Relaxed structures from a DFT study of SiMe2(NMe2)2 adsorbed on α-cristobalite SiO2(101) with 4.9 single silanols per nm²

They can include metastable forms and reference structures, such as a clean host or a free molecule. Learned potentials proposed many of the starting structures, and made any amorphous part.

A slab (C6H34N2O64Si33), relaxed in r2SCAN+rVV10 with the first 40 atoms held:
139
Lattice="12.8567 0 0 -2.0524 12.6918 0 0 0 29" pbc="T T F"
H 7.08 2.814 5
H 3.353 5.987 5
H -0.375 9.16 5
H 8.755 12.333 5
H 1.73 0.184 5.474
H 10.859 3.357 5.474
H 7.132 6.53 5.474
H 3.405 9.703 5.474
O 5.86 1.102 6.332
O 2.133 4.275 6.332
O 11.262 7.448 6.332
O 7.535 10.621 6.332
Si 6.589 2.542 6.355
Si 2.862 5.715 6.355
Si -0.866 8.888 6.355
Si 8.264 12.061 6.355
Si 2.254 0.294 6.843
O 9.267 0.518 6.773
Si 11.383 3.467 6.843
O 5.539 3.691 6.773
Si 7.656 6.64 6.843
O 1.812 6.864 6.773
Si 3.929 9.813 6.843
O 10.941 10.037 6.773
O 0 2.816 6.898
O 9.129 5.989 6.898
O 5.402 9.162 6.898
O 1.675 12.335 6.898
Si 5.232 0.017 7.345
O 2.383 1.84 7.29
Si 1.505 3.19 7.345
O 11.512 5.013 7.29
Si 10.634 6.363 7.345
O 7.785 8.186 7.29
Si 6.907 9.536 7.345
O 4.058 11.358 7.29
O 7.806 2.577 7.414
O 4.078 5.75 7.414
O 0.351 8.923 7.414
O 9.48 12.096 7.414
Si 1.646 8.065 7.849
Si 9.105 1.719 7.854
O 10.408 2.674 7.864
Si 5.376 4.894 7.858
O 6.682 5.844 7.864
O 2.954 9.014 7.866
Si 10.782 11.239 7.851
O -0.775 12.197 7.862
O 5.264 0.654 8.824
O 1.535 3.825 8.827
O 10.645 7.002 8.826
O 6.945 10.15 8.834
O 1.394 7.497 9.34
O 8.918 1.15 9.355
O 5.17 4.356 9.37
O 10.614 10.67 9.354
O 0.057 2.164 10.228
O 9.211 5.328 10.249
O 1.767 11.646 10.217
Si 4.601 0.375 10.262
Si 0.861 3.571 10.264
Si 9.986 6.753 10.274
O 5.467 8.501 10.266
Si 6.272 9.909 10.277
O 3.571 1.575 10.599
O -0.151 4.778 10.604
O 8.968 7.955 10.626
O 5.258 11.129 10.574
Si 9.375 1.348 10.896
Si 5.633 4.538 10.913
Si 1.912 7.668 10.862
Si 11.082 10.888 10.89
O 3.379 7.023 10.999
O 7.112 3.931 11.123
O 10.854 0.751 11.152
O -0.305 10.279 11.162
O 9.473 2.912 11.296
O 2.06 9.227 11.273
O -1.663 12.456 11.268
O 5.749 0.376 11.396
Si 12.4 1.133 11.373
O 2.015 3.556 11.399
Si 8.655 4.303 11.382
O 5.73 6.088 11.366
O 11.157 6.765 11.388
Si 4.887 7.467 11.378
O 7.425 9.908 11.412
Si 1.253 10.623 11.372
Si 3.341 2.694 11.747
O 8.339 0.543 11.839
O 4.601 3.702 11.842
Si -0.389 5.896 11.753
O 0.884 6.89 11.842
Si 8.777 9.086 11.775
O 10.015 10.125 11.827
Si 5.026 12.207 11.77
O -0.237 1.826 12.838
O 8.823 4.996 12.846
O 1.523 11.323 12.825
O 5.019 8.126 12.855
H 4.848 9.072 12.957
H 2.444 11.285 13.126
O 4.758 11.428 13.149
H 3.303 1.032 13.239
H 0.671 1.797 13.17
O 3.015 1.95 13.163
H 9.728 5.115 13.164
O -0.733 5.164 13.166
O 8.672 8.426 13.249
H -0.436 4.253 13.271
H 8.218 7.58 13.32
H 7.121 2.219 13.38
H 7.886 11.18 13.707
H 5.448 11.554 13.981
H 9.815 0.191 14.152
H 9.477 2.565 14.232
C 6.795 2.192 14.426
H 5.922 1.54 14.486
C 7.705 11.866 14.536
H 6.479 3.206 14.698
H 6.559 9.532 14.868
N 6.37 11.615 15.102
C 9.035 2.567 15.239
N 7.853 1.728 15.308
H 8.494 11.715 15.282
H 8.784 3.607 15.479
C 6.293 10.251 15.647
H 3.448 12.132 15.659
H 9.796 2.229 15.942
H 5.278 10.037 15.982
Si 7.802 0.242 16.144
H 6.983 10.107 16.486
C 3.993 12.467 16.544
H 5.511 0.629 16.966
H 3.957 11.661 17.279
H 9.931 0.441 17.442
C 8.871 0.315 17.671
H 6.72 12.083 18.245
H 8.571 1.141 18.319

A slab (C6H34N2O64Si33), relaxed in r2SCAN+rVV10 with the first 40 atoms held:
139
Lattice="12.8567 0 0 -2.0524 12.6918 0 0 0 29" pbc="T T F"
H 7.08 2.814 5
H 3.353 5.987 5
H -0.375 9.16 5
H 8.755 12.333 5
H 1.73 0.184 5.474
H 10.859 3.357 5.474
H 7.132 6.53 5.474
H 3.405 9.703 5.474
O 5.86 1.102 6.332
O 2.133 4.275 6.332
O 11.262 7.448 6.332
O 7.535 10.621 6.332
Si 6.589 2.542 6.355
Si 2.862 5.715 6.355
Si -0.866 8.888 6.355
Si 8.264 12.061 6.355
Si 2.254 0.294 6.843
O 9.267 0.518 6.773
Si 11.383 3.467 6.843
O 5.539 3.691 6.773
Si 7.656 6.64 6.843
O 1.812 6.864 6.773
Si 3.929 9.813 6.843
O 10.941 10.037 6.773
O 0 2.816 6.898
O 9.129 5.989 6.898
O 5.402 9.162 6.898
O 1.675 12.335 6.898
Si 5.232 0.017 7.345
O 2.383 1.84 7.29
Si 1.505 3.19 7.345
O 11.512 5.013 7.29
Si 10.634 6.363 7.345
O 7.785 8.186 7.29
Si 6.907 9.536 7.345
O 4.058 11.358 7.29
O 7.806 2.577 7.414
O 4.078 5.75 7.414
O 0.351 8.923 7.414
O 9.48 12.096 7.414
Si 1.645 8.065 7.844
Si 9.105 1.718 7.856
O 10.408 2.672 7.864
Si 5.377 4.894 7.859
O 6.683 5.845 7.863
O 2.952 9.014 7.867
Si 10.782 11.239 7.852
O -0.774 12.196 7.862
O 5.256 0.65 8.829
O 1.54 3.83 8.823
O 10.653 7.001 8.825
O 6.954 10.152 8.833
O 1.382 7.48 9.325
O 8.908 1.151 9.358
O 5.185 4.358 9.374
O 10.61 10.674 9.354
O 0.067 2.157 10.212
O 9.204 5.327 10.234
O 5.485 8.486 10.239
O 1.762 11.661 10.241
Si 4.599 0.387 10.274
Si 0.857 3.57 10.254
Si 9.984 6.749 10.267
Si 6.286 9.892 10.277
O 3.581 1.593 10.625
O -0.167 4.771 10.588
O 8.972 7.953 10.617
O 5.27 11.114 10.578
Si 1.905 7.662 10.84
Si 9.37 1.347 10.9
Si 5.635 4.564 10.92
Si 11.07 10.888 10.893
O 3.369 7.014 10.982
O 10.854 0.76 11.138
O 7.111 3.96 11.165
O 2.041 9.22 11.243
O -0.316 10.278 11.16
O 9.465 2.911 11.293
O -1.671 12.455 11.274
O 5.757 0.387 11.404
Si 12.4 1.137 11.365
O 2.008 3.578 11.392
Si 8.665 4.31 11.383
O 5.722 6.112 11.367
O 11.148 6.753 11.392
Si 4.872 7.495 11.373
O 7.427 9.902 11.422
Si 1.242 10.617 11.375
Si -0.393 5.885 11.742
Si 5.029 12.207 11.746
O 8.335 0.535 11.845
Si 3.336 2.727 11.755
O 4.594 3.737 11.849
O 0.879 6.884 11.829
Si 8.774 9.072 11.781
O 10.008 10.117 11.826
O -0.231 1.859 12.815
O 8.901 5.017 12.835
O 4.936 8.291 12.769
O 1.509 11.277 12.844
H 2.436 11.269 13.128
O 4.696 11.427 13.139
H 0.67 1.804 13.163
O 2.989 2.021 13.183
H -0.442 4.22 13.234
H 9.814 5.026 13.155
O -0.708 5.145 13.159
H 8.592 7.402 13.243
O 8.641 8.364 13.23
H 4.979 10.499 13.176
H 3.36 1.146 13.343
H 2.558 6.101 13.583
H 4.458 7.888 13.6
H 2.068 8.457 13.931
H 6.321 5.048 14.289
H 6.724 6.768 14.325
H 3.914 5.342 14.435
C 3.101 6.062 14.531
C 6.68 5.864 14.934
N 3.639 7.39 14.853
C 2.565 8.388 14.902
H 6.419 8.959 15.074
H 2.973 9.371 15.143
H 7.699 5.604 15.243
H 2.403 5.702 15.299
H 1.804 8.136 15.652
H 5.147 9.886 15.868
C 5.787 9.005 15.963
N 5.817 6.061 16.084
Si 4.812 7.439 16.195
H 5.19 4.044 16.274
H 6.439 9.168 16.824
C 5.652 4.851 16.862
H 6.625 4.484 17.211
H 5.03 5.031 17.738
C 3.896 7.43 17.82
H 3.18 6.609 17.894
H 3.338 8.362 17.936
H 4.584 7.354 18.664

A slab (C6H34N2O64Si33), relaxed in r2SCAN+rVV10 with the first 40 atoms held:
139
Lattice="12.8567 0 0 -2.0524 12.6918 0 0 0 29" pbc="T T F"
H 7.08 2.814 5
H 3.353 5.987 5
H -0.375 9.16 5
H 8.755 12.333 5
H 1.73 0.184 5.474
H 10.859 3.357 5.474
H 7.132 6.53 5.474
H 3.405 9.703 5.474
O 5.86 1.102 6.332
O 2.133 4.275 6.332
O 11.262 7.448 6.332
O 7.535 10.621 6.332
Si 6.589 2.542 6.355
Si 2.862 5.715 6.355
Si -0.866 8.888 6.355
Si 8.264 12.061 6.355
Si 2.254 0.294 6.843
O 9.267 0.518 6.773
Si 11.383 3.467 6.843
O 5.539 3.691 6.773
Si 7.656 6.64 6.843
O 1.812 6.864 6.773
Si 3.929 9.813 6.843
O 10.941 10.037 6.773
O 0 2.816 6.898
O 9.129 5.989 6.898
O 5.402 9.162 6.898
O 1.675 12.335 6.898
Si 5.232 0.017 7.345
O 2.383 1.84 7.29
Si 1.505 3.19 7.345
O 11.512 5.013 7.29
Si 10.634 6.363 7.345
O 7.785 8.186 7.29
Si 6.907 9.536 7.345
O 4.058 11.358 7.29
O 7.806 2.577 7.414
O 4.078 5.75 7.414
O 0.351 8.923 7.414
O 9.48 12.096 7.414
Si 5.373 4.892 7.848
Si 9.105 1.721 7.857
O 10.41 2.671 7.864
O 6.679 5.842 7.866
Si 1.652 8.066 7.852
O 2.953 9.022 7.863
Si 10.779 11.237 7.857
O -0.774 12.191 7.864
O 5.265 0.654 8.825
O 1.522 3.824 8.826
O 10.685 6.988 8.828
O 6.933 10.166 8.83
O 5.121 4.32 9.337
O 8.906 1.179 9.369
O 1.471 7.501 9.354
O 10.581 10.677 9.362
O 0.076 2.15 10.246
O 9.196 5.321 10.203
O 5.482 8.485 10.238
O 1.733 11.676 10.213
Si 4.581 0.395 10.256
Si 0.854 3.575 10.268
Si 10.007 6.722 10.265
Si 6.272 9.9 10.273
O 3.564 1.601 10.59
O -0.163 4.776 10.612
O 8.992 7.943 10.567
O 5.258 11.111 10.617
Si 9.357 1.388 10.912
Si 5.632 4.498 10.859
Si 1.93 7.713 10.893
Si 11.038 10.867 10.906
O 7.102 3.862 11.01
O -0.336 10.279 11.144
O 10.831 0.782 11.16
O 3.401 7.104 11.152
O 9.451 2.939 11.349
O 5.762 6.057 11.271
O 2.046 9.28 11.277
O -1.725 12.43 11.311
O 5.731 0.392 11.394
Si 12.383 1.135 11.391
O 2.02 3.586 11.39
Si 8.617 4.333 11.357
O 11.146 6.724 11.411
Si 4.955 7.452 11.379
O 7.426 9.898 11.407
Si 1.211 10.656 11.368
Si 3.333 2.715 11.743
Si 8.751 9.026 11.746
O 8.313 0.568 11.846
O 4.606 3.71 11.837
Si -0.366 5.895 11.775
O 0.869 6.94 11.826
O 10.002 10.052 11.845
Si 5.01 12.238 11.753
O 8.745 5.135 12.745
O -0.261 1.847 12.847
O 5.201 8.139 12.84
O 1.438 11.377 12.818
H 8.687 7.295 13.144
O 8.434 8.232 13.133
H 3.273 1.049 13.233
H 0.65 1.86 13.174
O 2.995 1.97 13.154
H -0.568 4.216 13.214
O -0.501 5.177 13.221
H 6.109 8.082 13.171
H 2.339 11.328 13.165
O 4.686 11.513 13.179
H 5.005 10.61 13.287
H 6.62 2.404 13.397
H 8.715 4.6 13.639
H 6.256 5.409 13.922
H 8.975 1.935 14.159
H 10.461 2.88 14.258
H 5.277 2.28 14.528
C 6.367 2.278 14.454
H 6.723 1.294 14.765
C 9.532 2.635 14.78
N 8.75 3.855 15.01
C 6.216 5.29 15.008
H 10.442 5.074 15.316
H 5.164 5.293 15.301
H 6.688 6.171 15.448
Si 7.036 3.684 15.467
H 9.799 2.136 15.72
C 9.515 4.802 15.829
H 8.938 5.714 15.992
H 9.769 4.377 16.809
H 7.441 1.389 16.994
N 6.824 3.392 17.148
H 6.209 5.334 17.651
C 7.257 2.149 17.754
C 6.557 4.42 18.131
H 8.183 2.275 18.335
H 6.492 1.759 18.436
H 7.449 4.666 18.725
H 5.777 4.092 18.83

A slab (C6H34N2O64Si33), relaxed in r2SCAN+rVV10 with the first 40 atoms held:
139
Lattice="12.8567 0 0 -2.0524 12.6918 0 0 0 29" pbc="T T F"
H 7.08 2.814 5
H 3.353 5.987 5
H -0.375 9.16 5
H 8.755 12.333 5
H 1.73 0.184 5.474
H 10.859 3.357 5.474
H 7.132 6.53 5.474
H 3.405 9.703 5.474
O 5.86 1.102 6.332
O 2.133 4.275 6.332
O 11.262 7.448 6.332
O 7.535 10.621 6.332
Si 6.589 2.542 6.355
Si 2.862 5.715 6.355
Si -0.866 8.888 6.355
Si 8.264 12.061 6.355
Si 2.254 0.294 6.843
O 9.267 0.518 6.773
Si 11.383 3.467 6.843
O 5.539 3.691 6.773
Si 7.656 6.64 6.843
O 1.812 6.864 6.773
Si 3.929 9.813 6.843
O 10.941 10.037 6.773
O 0 2.816 6.898
O 9.129 5.989 6.898
O 5.402 9.162 6.898
O 1.675 12.335 6.898
Si 5.232 0.017 7.345
O 2.383 1.84 7.29
Si 1.505 3.19 7.345
O 11.512 5.013 7.29
Si 10.634 6.363 7.345
O 7.785 8.186 7.29
Si 6.907 9.536 7.345
O 4.058 11.358 7.29
O 7.806 2.577 7.414
O 4.078 5.75 7.414
O 0.351 8.923 7.414
O 9.48 12.096 7.414
Si 5.375 4.892 7.848
Si 9.106 1.721 7.861
O 10.41 2.673 7.863
O 6.68 5.844 7.866
Si 1.653 8.067 7.85
O 2.954 9.023 7.862
Si 10.778 11.235 7.853
O -0.776 12.192 7.864
O 5.261 0.658 8.824
O 1.498 3.827 8.828
O 10.671 6.981 8.831
O 6.943 10.18 8.822
O 5.14 4.321 9.34
O 10.581 10.638 9.342
O 8.918 1.192 9.379
O 1.48 7.502 9.352
O 5.491 8.494 10.211
O 1.695 11.707 10.207
Si 4.566 0.411 10.252
O 0.038 2.194 10.281
Si 0.832 3.608 10.28
O 9.2 5.325 10.258
Si 9.998 6.734 10.272
Si 6.268 9.917 10.257
O 3.568 1.633 10.585
O -0.162 4.83 10.627
O 8.978 7.957 10.56
O 5.241 11.117 10.59
Si 9.357 1.394 10.931
Si 5.634 4.515 10.867
Si 1.945 7.74 10.886
Si 11.04 10.859 10.88
O 7.095 3.87 11.067
O -0.34 10.264 11.14
O 10.825 0.777 11.19
O 3.413 7.128 11.158
O 2.066 9.312 11.243
O -1.717 12.431 11.22
O 5.768 6.076 11.264
O 5.713 0.385 11.395
Si 12.384 1.125 11.396
O 9.452 2.946 11.368
O 2.013 3.614 11.386
Si 8.613 4.332 11.405
O 11.14 6.765 11.413
Si 4.968 7.474 11.364
O 7.414 9.92 11.4
Si 1.202 10.669 11.357
Si 3.321 2.742 11.739
Si 8.742 9.049 11.731
Si 4.999 12.235 11.738
O 8.294 0.567 11.835
O 4.592 3.741 11.839
Si -0.359 5.957 11.787
O 0.883 6.989 11.832
O 9.994 10.069 11.834
O 8.744 5.153 12.79
O 5.232 8.18 12.816
O 1.428 11.374 12.813
O -0.231 1.732 12.882
H 8.694 7.331 13.136
H 6.162 8.198 13.09
O 8.41 8.258 13.12
H 0.685 1.88 13.156
O 2.982 2.003 13.151
H 4.971 10.564 13.225
H 2.329 11.322 13.158
O 4.691 11.485 13.156
H 3.298 1.099 13.261
O -0.448 5.301 13.26
H 6.291 2.202 13.419
H 11.767 4.597 13.395
H 8.297 4.828 13.652
H 5.714 4.523 13.937
H 10.126 0.6 14.178
H 11.087 2.73 14.302
H 6.297 6.145 14.318
C 6.231 1.995 14.49
H 6.302 0.913 14.624
C 6.183 5.13 14.708
H 8.505 0.3 14.799
H 5.245 2.307 14.839
H 10.133 4.154 14.753
N 9.12 2.316 14.854
C 9.409 0.891 14.952
C 10.328 3.109 14.993
N 7.502 4.594 15.068
Si 7.585 2.858 15.423
H 5.507 5.18 15.572
H 8.333 6.462 15.587
H 9.842 0.617 15.927
H 10.763 3.063 16.006
C 8.135 5.488 16.046
H 9.082 5.081 16.396
H 7.49 5.651 16.918
C 7.355 2.596 17.261
H 7.353 1.528 17.494
H 6.405 3.007 17.613
H 8.155 3.055 17.847
